Relaxed structures from a DFT study of these cases:
- HfI4 adsorbed on a full inhibitor layer of acetylacetone (enol) (bound by Hacac → C5H7O2* + ½ H2; 2.5 per nm²) on bare Ru(0001)
- the reaction HfI4 → HfI3* + I* at a full inhibitor layer of acetylacetone (enol) (bound by Hacac → C5H7O2* + ½ H2; 2.5 per nm²) on bare Ru(0001)
- HfI4 adsorbed on a full inhibitor layer of acetylacetone (enol) (bound by Hacac → C5H7O2* + ½ H2; 2.5 per nm²), less one molecule per cell, on bare Ru(0001)
- the reaction HfI4 → HfI3* + I* at a full inhibitor layer of acetylacetone (enol) (bound by Hacac → C5H7O2* + ½ H2; 2.5 per nm²), less one molecule per cell, on bare Ru(0001)

They can include metastable forms and reference structures, such as a clean host or a free molecule. Learned potentials proposed many of the starting structures, and made any amorphous part.

A slab (C20H28HfI4O8Ru100), relaxed in r2SCAN+rVV10 with the first 50 atoms held:
161
Lattice="13.485 0 0 -6.7425 11.6784 0 0 0 27.5" pbc="T T F"
Ru 0 1.557 6
Ru 2.697 1.557 6
Ru 5.394 1.557 6
Ru 8.091 1.557 6
Ru 10.788 1.557 6
Ru -1.349 3.893 6
Ru 1.348 3.893 6
Ru 4.045 3.893 6
Ru 6.742 3.893 6
Ru 9.439 3.893 6
Ru -2.697 6.229 6
Ru 0 6.229 6
Ru 2.697 6.229 6
Ru 5.394 6.229 6
Ru 8.091 6.229 6
Ru -4.046 8.564 6
Ru -1.349 8.564 6
Ru 1.348 8.564 6
Ru 4.045 8.564 6
Ru 6.742 8.564 6
Ru -5.394 10.9 6
Ru -2.697 10.9 6
Ru 0 10.9 6
Ru 2.697 10.9 6
Ru 5.394 10.9 6
Ru 1.348 0.779 8.126
Ru 4.045 0.779 8.126
Ru 6.742 0.779 8.126
Ru 9.439 0.779 8.126
Ru 12.136 0.779 8.126
Ru 0 3.114 8.126
Ru 2.697 3.114 8.126
Ru 5.394 3.114 8.126
Ru 8.091 3.114 8.126
Ru 10.788 3.114 8.126
Ru -1.349 5.45 8.126
Ru 1.348 5.45 8.126
Ru 4.045 5.45 8.126
Ru 6.742 5.45 8.126
Ru 9.439 5.45 8.126
Ru -2.697 7.786 8.126
Ru 0 7.786 8.126
Ru 2.697 7.786 8.126
Ru 5.394 7.786 8.126
Ru 8.091 7.786 8.126
Ru -4.046 10.121 8.126
Ru -1.349 10.121 8.126
Ru 1.348 10.121 8.126
Ru 4.045 10.121 8.126
Ru 6.742 10.121 8.126
Ru 5.392 1.561 10.242
Ru -1.343 3.894 10.248
Ru 1.355 3.895 10.24
Ru 4.041 3.895 10.238
Ru 2.709 6.223 10.243
Ru 5.397 6.227 10.24
Ru -1.354 8.567 10.248
Ru 1.351 8.573 10.244
Ru 0.012 10.914 10.237
Ru 2.715 10.904 10.224
Ru 2.688 1.547 10.253
Ru 0.001 1.551 10.256
Ru 8.104 1.553 10.26
Ru 10.787 1.553 10.251
Ru 6.75 3.898 10.257
Ru 9.439 3.898 10.255
Ru -2.709 6.229 10.251
Ru 0.01 6.221 10.255
Ru 8.09 6.241 10.259
Ru -4.053 8.553 10.261
Ru 4.044 8.557 10.274
Ru 6.743 8.567 10.283
Ru -5.402 10.903 10.261
Ru -2.706 10.906 10.255
Ru 5.384 10.904 10.255
Ru 1.334 0.794 12.339
Ru 4.029 0.824 12.317
Ru 6.703 0.783 12.283
Ru 12.144 0.77 12.287
Ru -0.01 3.109 12.272
Ru 2.698 3.121 12.262
Ru 5.4 3.116 12.257
Ru 8.093 3.112 12.322
Ru 10.84 3.105 12.274
Ru -1.331 5.431 12.269
Ru 6.749 5.428 12.279
Ru -2.654 7.775 12.297
Ru -0.013 7.791 12.25
Ru 2.671 7.81 12.3
Ru 5.375 7.77 12.331
Ru -4.033 10.115 12.293
Ru -1.346 10.127 12.256
Ru 1.309 10.102 12.314
Ru 4.068 10.131 12.29
Ru 6.682 10.143 12.304
Ru 4.097 5.375 12.446
Ru 9.478 5.422 12.35
Ru 1.305 5.459 12.359
Ru 8.061 7.826 12.436
Ru 9.502 0.808 12.458
O 6.786 0.64 14.37
C 4.784 5.815 14.445
C 2.292 6.253 14.442
O 2.547 7.564 14.396
O -2.762 7.702 14.415
C 1.057 11.454 14.422
C 9.135 0.312 14.55
O 1.487 0.987 14.477
C 3.871 0.982 14.496
C 9.405 1.711 14.463
O 8.308 2.619 14.515
C 3.432 5.36 14.524
C 9.802 5.51 14.519
C 0.957 5.775 14.521
C -3.848 6.926 14.47
O 5.033 7.216 14.532
C 8.193 8.974 14.45
H -3.374 9.065 14.543
O -4.127 9.761 14.454
C 0.78 10.059 14.451
H 6.747 10.607 14.545
H 7.507 2 14.578
H 6.837 5.08 14.611
H 4.099 7.608 14.6
C 8.345 7.567 14.583
H -2.785 11.57 14.555
H 11.059 3.125 14.672
H -0.257 9.81 14.691
H -2.683 5.213 14.831
H 0.202 6.516 14.774
H 3.248 4.368 14.922
H 0.791 4.792 14.947
H 1.516 9.377 14.866
C 2.596 1.405 15.005
H 4.713 1.448 15.001
H 9.009 4.928 14.98
H 7.53 7.014 15.028
H 3.154 11.341 14.965
H 5.589 3.959 15.134
C 5.862 5.017 15.119
C 7.051 9.696 15.091
H 11.375 1.49 15.237
C 10.605 2.258 15.17
H 6.194 9.039 15.205
H 0.396 1.828 15.279
O 0.16 2.476 16.015
C 2.508 2.301 16.118
H 6.003 5.371 16.149
H 7.382 10.055 16.074
H 10.321 2.576 16.181
H 3.42 2.591 16.621
C 1.317 2.8 16.576
H 0.757 4.69 17.354
I -0.713 8.009 17.355
I 3.552 9.336 17.373
C 1.194 3.752 17.708
I 7.022 0.609 17.823
H 2.16 3.958 18.161
Hf 1.068 9.777 18.267
H 0.515 3.348 18.462
I 1.17 9.448 20.907

A slab (C20H28HfI4O8Ru100), relaxed in r2SCAN+rVV10 with the first 50 atoms held:
161
Lattice="13.485 0 0 -6.7425 11.6784 0 0 0 27.5" pbc="T T F"
Ru 0 1.557 6
Ru 2.697 1.557 6
Ru 5.394 1.557 6
Ru 8.091 1.557 6
Ru 10.788 1.557 6
Ru -1.349 3.893 6
Ru 1.348 3.893 6
Ru 4.045 3.893 6
Ru 6.742 3.893 6
Ru 9.439 3.893 6
Ru -2.697 6.229 6
Ru 0 6.229 6
Ru 2.697 6.229 6
Ru 5.394 6.229 6
Ru 8.091 6.229 6
Ru -4.046 8.564 6
Ru -1.349 8.564 6
Ru 1.348 8.564 6
Ru 4.045 8.564 6
Ru 6.742 8.564 6
Ru -5.394 10.9 6
Ru -2.697 10.9 6
Ru 0 10.9 6
Ru 2.697 10.9 6
Ru 5.394 10.9 6
Ru 1.348 0.779 8.126
Ru 4.045 0.779 8.126
Ru 6.742 0.779 8.126
Ru 9.439 0.779 8.126
Ru 12.136 0.779 8.126
Ru 0 3.114 8.126
Ru 2.697 3.114 8.126
Ru 5.394 3.114 8.126
Ru 8.091 3.114 8.126
Ru 10.788 3.114 8.126
Ru -1.349 5.45 8.126
Ru 1.348 5.45 8.126
Ru 4.045 5.45 8.126
Ru 6.742 5.45 8.126
Ru 9.439 5.45 8.126
Ru -2.697 7.786 8.126
Ru 0 7.786 8.126
Ru 2.697 7.786 8.126
Ru 5.394 7.786 8.126
Ru 8.091 7.786 8.126
Ru -4.046 10.121 8.126
Ru -1.349 10.121 8.126
Ru 1.348 10.121 8.126
Ru 4.045 10.121 8.126
Ru 6.742 10.121 8.126
Ru -0.001 1.553 10.249
Ru 2.682 1.556 10.238
Ru 5.399 1.561 10.238
Ru 1.357 3.894 10.243
Ru 2.71 6.22 10.245
Ru 5.397 6.226 10.239
Ru 1.352 8.573 10.246
Ru -2.699 10.889 10.241
Ru 0.013 10.91 10.238
Ru 2.714 10.904 10.226
Ru 8.102 1.552 10.261
Ru 10.785 1.55 10.255
Ru -1.343 3.892 10.253
Ru 4.033 3.899 10.251
Ru 6.75 3.897 10.256
Ru 9.442 3.898 10.258
Ru -2.706 6.228 10.253
Ru 0.011 6.217 10.259
Ru 8.094 6.24 10.261
Ru -4.05 8.553 10.256
Ru -1.349 8.566 10.25
Ru 4.043 8.557 10.269
Ru 6.743 8.565 10.278
Ru -5.402 10.902 10.26
Ru 5.382 10.901 10.252
Ru 5.413 3.124 12.249
Ru 1.31 0.782 12.325
Ru 4.038 0.79 12.272
Ru 6.702 0.783 12.284
Ru 12.139 0.77 12.282
Ru 2.729 3.045 12.332
Ru -0.01 3.104 12.273
Ru 8.09 3.116 12.319
Ru 10.845 3.103 12.281
Ru -1.327 5.432 12.273
Ru 6.75 5.43 12.278
Ru -2.648 7.781 12.302
Ru -0.007 7.781 12.254
Ru 2.672 7.811 12.3
Ru 5.374 7.776 12.322
Ru -4.025 10.12 12.287
Ru -1.347 10.132 12.259
Ru 1.305 10.105 12.315
Ru 4.063 10.133 12.286
Ru 6.682 10.139 12.309
Ru 9.481 5.428 12.355
Ru 1.313 5.454 12.353
Ru 8.071 7.814 12.405
Ru 9.489 0.809 12.472
Ru 4.099 5.39 12.455
H 3.995 0.857 14.127
C 3.562 1.94 14.167
O 6.741 0.662 14.389
O 1.428 0.955 14.449
C 4.831 5.884 14.443
C 2.333 6.281 14.447
O 2.561 7.596 14.403
O -2.764 7.745 14.427
C 8.203 9.034 14.439
O -4.123 9.813 14.448
C 0.768 10.079 14.444
H 6.644 10.59 14.417
C 1.018 11.482 14.441
C 9.361 1.747 14.463
O 8.258 2.646 14.503
C 3.489 5.413 14.536
C 9.783 5.557 14.524
C 1.01 5.765 14.519
C -3.855 6.976 14.461
O 5.052 7.29 14.513
H -3.368 9.119 14.541
C 9.097 0.348 14.573
H 7.46 2.021 14.571
H 10.997 3.184 14.602
H 6.894 5.159 14.572
C 8.339 7.626 14.556
H 4.109 7.664 14.585
H 4.312 2.512 14.718
H -0.262 9.807 14.691
H 0.235 6.486 14.772
C 2.312 1.807 14.88
H 3.318 4.423 14.932
H -2.709 5.261 14.855
H 1.511 9.427 14.894
H 0.884 4.785 14.972
H 8.983 4.988 14.988
H 7.517 7.084 14.999
C 7.041 9.755 15.038
H 3.116 11.385 15.002
C 10.559 2.329 15.139
C 5.936 5.124 15.116
H 11.339 1.578 15.236
H 5.677 4.068 15.203
H 6.23 9.066 15.253
H 0.284 1.119 15.528
H 7.382 10.246 15.957
C 2.045 2.516 16.091
H 10.278 2.692 16.136
H 6.113 5.532 16.119
O -0.071 1.521 16.381
H 2.803 3.167 16.502
C 0.877 2.358 16.786
I -2.155 11.278 17.01
I 0.041 7.585 17.631
H -0.341 3.706 17.872
C 0.546 3.087 18.035
I -4.322 7.641 18.082
H 1.368 3.724 18.354
Hf -2.062 9.023 18.407
H 0.301 2.378 18.828
I -1.791 9.625 20.989

A slab (C20H28O8Ru100), relaxed in r2SCAN+rVV10 with the first 50 atoms held:
156
Lattice="13.485 0 0 -6.7425 11.6784 0 0 0 27.5" pbc="T T F"
Ru 0 1.557 6
Ru 2.697 1.557 6
Ru 5.394 1.557 6
Ru 8.091 1.557 6
Ru 10.788 1.557 6
Ru -1.349 3.893 6
Ru 1.348 3.893 6
Ru 4.045 3.893 6
Ru 6.742 3.893 6
Ru 9.439 3.893 6
Ru -2.697 6.229 6
Ru 0 6.229 6
Ru 2.697 6.229 6
Ru 5.394 6.229 6
Ru 8.091 6.229 6
Ru -4.046 8.564 6
Ru -1.349 8.564 6
Ru 1.348 8.564 6
Ru 4.045 8.564 6
Ru 6.742 8.564 6
Ru -5.394 10.9 6
Ru -2.697 10.9 6
Ru 0 10.9 6
Ru 2.697 10.9 6
Ru 5.394 10.9 6
Ru 1.348 0.779 8.126
Ru 4.045 0.779 8.126
Ru 6.742 0.779 8.126
Ru 9.439 0.779 8.126
Ru 12.136 0.779 8.126
Ru 0 3.114 8.126
Ru 2.697 3.114 8.126
Ru 5.394 3.114 8.126
Ru 8.091 3.114 8.126
Ru 10.788 3.114 8.126
Ru -1.349 5.45 8.126
Ru 1.348 5.45 8.126
Ru 4.045 5.45 8.126
Ru 6.742 5.45 8.126
Ru 9.439 5.45 8.126
Ru -2.697 7.786 8.126
Ru 0 7.786 8.126
Ru 2.697 7.786 8.126
Ru 5.394 7.786 8.126
Ru 8.091 7.786 8.126
Ru -4.046 10.121 8.126
Ru -1.349 10.121 8.126
Ru 1.348 10.121 8.126
Ru 4.045 10.121 8.126
Ru 6.742 10.121 8.126
Ru 0 1.553 10.249
Ru 2.682 1.556 10.238
Ru 5.399 1.561 10.238
Ru 1.358 3.896 10.246
Ru 2.709 6.22 10.247
Ru 5.397 6.226 10.239
Ru -1.348 8.566 10.249
Ru 1.352 8.573 10.246
Ru -2.7 10.889 10.242
Ru 0.014 10.911 10.238
Ru 2.714 10.904 10.226
Ru 10.785 1.55 10.254
Ru 8.103 1.552 10.261
Ru -1.342 3.892 10.253
Ru 4.032 3.899 10.251
Ru 6.75 3.897 10.256
Ru 9.441 3.897 10.258
Ru -2.707 6.227 10.25
Ru 0.012 6.216 10.26
Ru 8.094 6.241 10.262
Ru -4.051 8.554 10.257
Ru 4.044 8.558 10.268
Ru 6.745 8.564 10.279
Ru -5.401 10.901 10.259
Ru 5.382 10.901 10.252
Ru 5.412 3.123 12.249
Ru 1.31 0.781 12.324
Ru 4.037 0.791 12.273
Ru 6.701 0.783 12.284
Ru 12.139 0.771 12.282
Ru 2.729 3.045 12.334
Ru -0.01 3.104 12.275
Ru 8.09 3.114 12.319
Ru 10.845 3.102 12.28
Ru -1.328 5.43 12.273
Ru 6.75 5.43 12.279
Ru -2.649 7.777 12.297
Ru -0.006 7.78 12.253
Ru 2.676 7.813 12.299
Ru 5.378 7.777 12.321
Ru -4.024 10.119 12.29
Ru -1.346 10.131 12.258
Ru 1.303 10.104 12.315
Ru 4.064 10.134 12.286
Ru 6.683 10.139 12.306
Ru 9.48 5.426 12.352
Ru 1.311 5.46 12.363
Ru 8.073 7.815 12.415
Ru 9.487 0.808 12.473
Ru 4.097 5.391 12.452
H 3.998 0.849 14.138
C 3.565 1.928 14.175
O 6.728 0.664 14.392
O 1.427 0.948 14.447
C 4.833 5.885 14.437
O 2.578 7.611 14.403
O -2.754 7.734 14.416
C 0.735 10.077 14.441
H 6.672 10.595 14.413
C 0.998 11.478 14.442
C 9.353 1.733 14.462
O 8.256 2.638 14.503
C 3.488 5.42 14.532
C 9.785 5.55 14.519
C 1.011 5.799 14.542
C 2.338 6.299 14.454
C -3.848 6.97 14.468
O 5.061 7.29 14.51
C 8.224 9.035 14.452
H -3.35 9.111 14.541
O -4.101 9.811 14.459
C 9.081 0.335 14.569
H 7.454 2.017 14.57
H 10.992 3.163 14.614
H 6.894 5.16 14.569
C 8.353 7.627 14.575
H 4.117 7.667 14.582
H 4.309 2.505 14.726
H -0.3 9.819 14.684
H -2.705 5.247 14.841
H 0.247 6.529 14.805
C 2.311 1.8 14.879
H 3.312 4.432 14.931
H 1.469 9.415 14.891
H 0.881 4.816 14.987
H 8.987 4.98 14.985
H 7.528 7.09 15.018
C 7.057 9.759 15.038
H 3.097 11.366 14.998
C 10.552 2.306 15.146
C 5.934 5.119 15.109
H 11.329 1.553 15.237
H 5.675 4.063 15.186
H 6.241 9.073 15.242
H 0.279 1.113 15.515
H 7.385 10.25 15.962
C 2.036 2.512 16.087
H 10.271 2.662 16.145
H 6.108 5.52 16.116
O -0.08 1.513 16.368
H 2.788 3.169 16.498
C 0.865 2.352 16.775
H -0.369 3.685 17.86
C 0.526 3.079 18.023
H 1.34 3.727 18.34
H 0.291 2.369 18.819

A slab (C20H28HfI4O8Ru100), relaxed in r2SCAN+rVV10 with the first 50 atoms held:
161
Lattice="13.485 0 0 -6.7425 11.6784 0 0 0 27.5" pbc="T T F"
Ru 0 1.557 6
Ru 2.697 1.557 6
Ru 5.394 1.557 6
Ru 8.091 1.557 6
Ru 10.788 1.557 6
Ru -1.349 3.893 6
Ru 1.348 3.893 6
Ru 4.045 3.893 6
Ru 6.742 3.893 6
Ru 9.439 3.893 6
Ru -2.697 6.229 6
Ru 0 6.229 6
Ru 2.697 6.229 6
Ru 5.394 6.229 6
Ru 8.091 6.229 6
Ru -4.046 8.564 6
Ru -1.349 8.564 6
Ru 1.348 8.564 6
Ru 4.045 8.564 6
Ru 6.742 8.564 6
Ru -5.394 10.9 6
Ru -2.697 10.9 6
Ru 0 10.9 6
Ru 2.697 10.9 6
Ru 5.394 10.9 6
Ru 1.348 0.779 8.126
Ru 4.045 0.779 8.126
Ru 6.742 0.779 8.126
Ru 9.439 0.779 8.126
Ru 12.136 0.779 8.126
Ru 0 3.114 8.126
Ru 2.697 3.114 8.126
Ru 5.394 3.114 8.126
Ru 8.091 3.114 8.126
Ru 10.788 3.114 8.126
Ru -1.349 5.45 8.126
Ru 1.348 5.45 8.126
Ru 4.045 5.45 8.126
Ru 6.742 5.45 8.126
Ru 9.439 5.45 8.126
Ru -2.697 7.786 8.126
Ru 0 7.786 8.126
Ru 2.697 7.786 8.126
Ru 5.394 7.786 8.126
Ru 8.091 7.786 8.126
Ru -4.046 10.121 8.126
Ru -1.349 10.121 8.126
Ru 1.348 10.121 8.126
Ru 4.045 10.121 8.126
Ru 6.742 10.121 8.126
Ru -0.004 1.552 10.25
Ru 2.689 1.56 10.247
Ru 5.393 1.561 10.249
Ru -1.343 3.892 10.25
Ru 1.353 3.895 10.242
Ru -2.708 6.21 10.249
Ru 0.007 6.222 10.247
Ru 8.1 6.225 10.208
Ru -4.06 8.56 10.248
Ru -1.352 8.566 10.245
Ru 6.752 8.562 10.239
Ru -2.698 10.894 10.243
Ru 0.004 10.9 10.247
Ru 5.408 10.895 10.236
Ru 8.098 1.555 10.256
Ru 10.788 1.561 10.257
Ru 4.035 3.896 10.264
Ru 6.74 3.879 10.25
Ru 9.441 3.887 10.258
Ru 2.708 6.225 10.255
Ru 5.38 6.227 10.278
Ru 1.354 8.572 10.264
Ru 4.033 8.566 10.26
Ru -5.397 10.896 10.255
Ru 2.7 10.914 10.261
Ru 1.319 0.78 12.32
Ru 4.036 0.781 12.292
Ru 6.71 0.771 12.286
Ru 12.153 0.774 12.273
Ru 2.721 3.045 12.344
Ru -0.025 3.108 12.274
Ru 5.404 3.138 12.267
Ru 8.081 3.106 12.333
Ru 10.849 3.129 12.299
Ru -1.362 5.428 12.272
Ru 1.31 5.439 12.337
Ru 6.718 5.407 12.292
Ru 9.474 5.431 12.303
Ru -2.69 7.767 12.284
Ru -0.023 7.791 12.275
Ru 2.691 7.795 12.33
Ru 5.388 7.812 12.302
Ru -4.049 10.11 12.273
Ru -1.362 10.108 12.291
Ru 1.373 10.126 12.333
Ru 4.078 10.132 12.273
Ru 9.493 0.799 12.356
Ru 4.061 5.444 12.383
Ru 8.123 7.763 12.412
Ru 6.759 10.125 12.388
C 7.942 6.13 13.958
H 6.965 5.508 14.124
H 3.985 0.878 14.157
C 3.578 1.972 14.17
H 5.791 7.912 14.225
C 6.826 8.368 14.164
C 8.211 0.064 14.437
H 8.755 5.535 14.42
C 2.287 6.203 14.422
O 2.416 7.536 14.418
O 6.97 0.669 14.478
O 1.439 0.983 14.457
O 8.051 2.912 14.507
C 1.003 5.599 14.488
C 6.827 9.792 14.515
C 1.521 10.325 14.499
C 9.357 0.918 14.56
H 7.175 1.667 14.597
C 7.876 7.454 14.551
I -1.754 8.733 14.594
C 9.224 2.338 14.652
H 4.331 2.55 14.714
H 3.43 4.379 14.743
C 3.519 5.45 14.677
C 2.31 1.905 14.846
H 0.194 6.265 14.774
H 2.481 9.937 14.824
H 4.719 9.958 14.806
H 0.954 4.604 14.914
H 10.258 0.48 14.971
H 10.29 4.177 15.018
H 0.682 9.842 14.983
H -5.268 11.146 15.021
H 11.293 2.714 15.155
O -5.413 10.177 15.208
C 10.301 3.131 15.32
H 3.643 7.666 15.293
C 5.639 10.314 15.286
H 5.614 11.405 15.275
H 0.14 1.42 15.364
C 4.482 6.022 15.509
O 8.69 7.708 15.567
H 5.765 4.313 15.69
O 4.452 7.297 15.813
C 1.99 2.691 15.987
O -0.234 1.919 16.14
C 5.517 5.232 16.222
H 5.644 9.968 16.325
H 10.098 3.09 16.4
H 2.757 3.317 16.418
H 6.417 5.826 16.386
C 0.762 2.677 16.591
Hf -4.24 9.101 16.796
H 5.127 4.968 17.212
I -2.902 11.494 17.199
H -0.429 4.164 17.516
C 0.404 3.499 17.769
H 1.245 4.099 18.108
I -2.495 7.44 18.156
H 0.064 2.854 18.582
I 7.234 9.079 18.614

A slab (C20H28HfI4O8Ru100), relaxed in r2SCAN+rVV10 with the first 50 atoms held:
161
Lattice="13.485 0 0 -6.7425 11.6784 0 0 0 27.5" pbc="T T F"
Ru 0 1.557 6
Ru 2.697 1.557 6
Ru 5.394 1.557 6
Ru 8.091 1.557 6
Ru 10.788 1.557 6
Ru -1.349 3.893 6
Ru 1.348 3.893 6
Ru 4.045 3.893 6
Ru 6.742 3.893 6
Ru 9.439 3.893 6
Ru -2.697 6.229 6
Ru 0 6.229 6
Ru 2.697 6.229 6
Ru 5.394 6.229 6
Ru 8.091 6.229 6
Ru -4.046 8.564 6
Ru -1.349 8.564 6
Ru 1.348 8.564 6
Ru 4.045 8.564 6
Ru 6.742 8.564 6
Ru -5.394 10.9 6
Ru -2.697 10.9 6
Ru 0 10.9 6
Ru 2.697 10.9 6
Ru 5.394 10.9 6
Ru 1.348 0.779 8.126
Ru 4.045 0.779 8.126
Ru 6.742 0.779 8.126
Ru 9.439 0.779 8.126
Ru 12.136 0.779 8.126
Ru 0 3.114 8.126
Ru 2.697 3.114 8.126
Ru 5.394 3.114 8.126
Ru 8.091 3.114 8.126
Ru 10.788 3.114 8.126
Ru -1.349 5.45 8.126
Ru 1.348 5.45 8.126
Ru 4.045 5.45 8.126
Ru 6.742 5.45 8.126
Ru 9.439 5.45 8.126
Ru -2.697 7.786 8.126
Ru 0 7.786 8.126
Ru 2.697 7.786 8.126
Ru 5.394 7.786 8.126
Ru 8.091 7.786 8.126
Ru -4.046 10.121 8.126
Ru -1.349 10.121 8.126
Ru 1.348 10.121 8.126
Ru 4.045 10.121 8.126
Ru 6.742 10.121 8.126
Ru 2.685 1.559 10.247
Ru 5.396 1.559 10.247
Ru 1.35 3.893 10.241
Ru 6.735 3.881 10.238
Ru 0.005 6.219 10.248
Ru 8.105 6.232 10.213
Ru -1.346 8.558 10.249
Ru 6.757 8.563 10.242
Ru -2.7 10.898 10.239
Ru 0.017 10.907 10.239
Ru 5.408 10.9 10.242
Ru -0.005 1.553 10.253
Ru 8.099 1.553 10.254
Ru 10.787 1.56 10.263
Ru -1.342 3.893 10.254
Ru 4.03 3.896 10.261
Ru 9.441 3.893 10.253
Ru -2.706 6.21 10.252
Ru 2.708 6.225 10.253
Ru 5.378 6.224 10.272
Ru -4.059 8.553 10.256
Ru 1.356 8.574 10.256
Ru 4.032 8.57 10.256
Ru -5.399 10.894 10.262
Ru 2.703 10.92 10.26
Ru 1.311 0.773 12.319
Ru 4.034 0.792 12.282
Ru 6.711 0.771 12.294
Ru 12.152 0.776 12.28
Ru 2.714 3.04 12.346
Ru -0.018 3.106 12.275
Ru 5.402 3.142 12.259
Ru 8.071 3.109 12.296
Ru 10.84 3.134 12.303
Ru -1.364 5.445 12.28
Ru 1.307 5.443 12.336
Ru 6.718 5.402 12.287
Ru 9.469 5.443 12.305
Ru -2.67 7.764 12.301
Ru -0.008 7.773 12.264
Ru 2.692 7.8 12.323
Ru 5.38 7.799 12.291
Ru -4.028 10.099 12.293
Ru -1.348 10.123 12.253
Ru 1.34 10.114 12.334
Ru 4.066 10.135 12.281
Ru 9.493 0.816 12.416
Ru 4.057 5.434 12.377
Ru 8.108 7.755 12.439
Ru 6.732 10.127 12.39
C 7.897 6.136 13.978
H 6.929 5.482 14.107
C 6.708 8.34 14.133
H 3.967 0.899 14.182
C 3.538 1.968 14.197
H 5.678 7.832 14.155
O 6.843 0.672 14.409
C 2.27 6.222 14.414
O 2.451 7.547 14.408
O 1.423 0.925 14.457
H 7.376 2.047 14.537
C 9.291 2.074 14.497
O 8.099 2.792 14.472
H 8.71 5.565 14.468
C 0.957 5.68 14.476
I -2.494 9.275 14.536
C 6.617 9.756 14.517
C 1.205 10.206 14.511
C 1.225 11.631 14.458
C 9.222 0.663 14.58
H 10.675 3.756 14.567
C 7.747 7.447 14.588
H 4.469 9.855 14.629
H 4.269 2.565 14.744
H 3.352 4.355 14.705
C 3.472 5.424 14.672
H 0.18 6.398 14.743
C 2.251 1.885 14.839
H 0.84 4.698 14.922
H 0.293 9.76 14.889
H 2.106 9.752 14.908
H 10.056 0.141 15.026
C 10.401 2.844 15.126
H -5.47 11.098 15.079
C 5.347 10.206 15.197
H 5.308 11.296 15.241
H 11.289 2.233 15.255
H 3.68 7.625 15.333
H 0.144 1.24 15.419
O -5.74 10.183 15.358
C 4.451 5.945 15.515
H 5.677 4.194 15.657
O 8.466 7.708 15.666
O 4.463 7.215 15.847
C 1.87 2.708 15.934
H 10.056 3.19 16.109
O -0.251 1.713 16.201
C 5.464 5.11 16.208
H 5.269 9.807 16.216
H 2.586 3.411 16.331
H 6.384 5.673 16.376
C 0.668 2.597 16.577
Hf -4.626 9.118 16.957
H 5.074 4.841 17.196
H -0.651 3.966 17.513
I -3.517 11.577 17.598
C 0.269 3.42 17.741
H 1.046 4.131 18.012
I -2.663 7.586 18.145
H 0.056 2.771 18.594
I 6.794 8.826 18.681
